Relaxed surfaces of Na4F (R-3m)

Miller indices refer to the conventional cell with roughly a = 3.4 Å, c = 73.5 Å. A slab's termination, or an adsorbate's site, needn't be the most stable one. Unless it was free, the lattice is the bulk crystal's, which may come from another functional.

A (0001) slab (2 F and 8 Na atoms), relaxed in r2SCAN with the first 4 atoms held:
10
Lattice="3.5041 0 0 -1.752 3.0346 0 0 0 35.7746" pbc="T T F"
Na 0 2.023 12.503
Na 1.752 1.012 15.732
Na 0 0 18.896
Na 0 2.023 22.048
Na 0 0 7.407
F 0 2.023 8.659
Na 1.752 1.012 9.949
F 0 0 11.208
Na 1.752 1.012 25.211
Na 0 0 28.336

A (0001) slab (2 F and 8 Na atoms), relaxed in r2SCAN with the first 6 atoms held:
10
Lattice="3.5041 0 0 -1.752 3.0346 0 0 0 35.8509" pbc="T T F"
Na 1.752 1.012 13.726
Na 0 0 16.955
F 0 2.023 18.238
Na 1.752 1.012 19.502
F 0 0 20.765
Na 0 2.023 22.048
Na 0 0 7.43
Na 0 2.023 10.548
Na 1.752 1.012 25.257
Na 0 0 28.379

A (1 0 -1 10) slab (8 F and 32 Na atoms), relaxed in r2SCAN with the first 20 atoms held:
40
Lattice="3.5041 0 0 0 26.2134 0 0 0 24.986" pbc="T T F"
Na 1.752 17.228 10.21
Na 0 13.86 10.522
F 0 18.803 10.648
Na 1.752 10.55 10.81
Na 0 7.252 11.093
Na 1.752 20.358 11.093
Na 1.752 3.953 11.376
F 0 21.914 11.539
Na 0 0.644 11.664
Na 1.752 23.488 11.977
Na 0 18.399 13.009
Na 1.752 15.031 13.322
F 1.752 19.974 13.447
Na 0 11.721 13.61
Na 1.752 8.423 13.893
Na 0 21.529 13.893
Na 0 5.124 14.176
F 1.752 23.085 14.339
Na 1.752 1.815 14.464
Na 0 24.659 14.776
Na 1.752 12.78 7.523
Na 0 16.322 7.486
Na 0 9.343 7.841
F 1.752 17.795 8.022
Na 1.752 5.982 8.125
Na 0 2.666 8.414
Na 0 19.341 8.434
Na 1.752 25.613 8.71
F 1.752 20.843 8.909
Na 0 22.309 9.202
Na 1.752 19.579 15.784
F 0 21.044 16.077
Na 0 16.275 16.276
Na 1.752 13.009 16.572
Na 1.752 22.547 16.552
Na 0 9.692 16.861
F 0 24.093 16.964
Na 1.752 6.331 17.145
Na 0 2.895 17.463
Na 1.752 25.565 17.5

A (10-17) slab (8 F and 32 Na atoms), relaxed in r2SCAN with the first 12 atoms held:
40
Lattice="3.5041 0 0 -1.752 25.1984 0 0 0 26.3877" pbc="T T F"
F 0 20.291 11.248
Na 1.752 21.788 11.864
F 0 23.284 12.479
Na 1.752 24.8 13.089
Na 1.752 2.984 13.153
Na 0 6.305 13.235
Na 1.752 9.615 13.32
Na 0 12.924 13.405
Na 1.752 16.245 13.486
Na 0 19.628 13.55
F 1.752 21.144 14.16
Na 0 22.64 14.776
Na 1.752 7.656 7.11
Na 0 4.303 7.155
Na 0 11.075 7.195
Na 1.752 14.615 7.335
Na 0 18.172 7.881
F 1.752 19.582 8.572
Na 0 21.08 9.118
F 1.752 22.538 9.755
Na 0 2.14 10.019
Na 1.752 5.471 10.134
Na 0 8.776 10.17
Na 0 23.959 10.212
Na 1.752 12.09 10.27
Na 0 15.397 10.442
Na 1.752 18.802 10.71
F 1.752 24.151 15.282
Na 1.752 0.466 15.852
Na 0 3.894 16.115
Na 0 10.569 16.437
Na 1.752 20.487 16.447
Na 1.752 7.188 16.47
Na 1.752 13.88 16.481
Na 0 17.165 16.565
F 0 21.932 16.876
Na 1.752 23.391 17.457
F 0 24.882 17.98
Na 0 1.078 18.7
Na 1.752 4.459 19.154

A (10-14) slab (8 F and 32 Na atoms), relaxed in r2SCAN:
40
Lattice="3.5041 0 0 0 24.5192 0 0 0 26.9492" pbc="T T F"
Na 0 4.356 7.696
Na 0 20.651 7.966
Na 1.752 7.631 8.072
Na 0 10.954 8.635
F 1.752 21.945 8.741
Na 1.752 14.247 9.19
Na 0 23.39 9.391
Na 0 17.567 9.768
F 1.752 0.246 10.063
Na 0 1.69 10.411
Na 1.752 5.135 10.768
Na 1.752 21.011 10.822
Na 0 8.429 11.282
F 0 22.444 11.514
Na 1.752 11.684 11.858
Na 1.752 23.942 12.128
Na 0 14.937 12.397
F 0 0.933 12.695
Na 1.752 18.183 13.044
Na 1.752 2.394 13.273
Na 0 21.625 13.676
Na 0 5.835 13.905
F 1.752 23.086 14.254
Na 1.752 9.081 14.552
Na 0 0.077 14.821
Na 0 12.335 15.091
F 1.752 1.574 15.436
Na 1.752 15.59 15.668
Na 0 3.008 16.127
Na 0 18.883 16.181
Na 1.752 22.329 16.539
F 0 23.773 16.887
Na 1.752 6.451 17.181
Na 1.752 0.628 17.559
Na 0 9.772 17.759
F 0 2.074 18.208
Na 1.752 13.065 18.314
Na 0 16.387 18.877
Na 1.752 3.367 18.983
Na 1.752 19.662 19.253
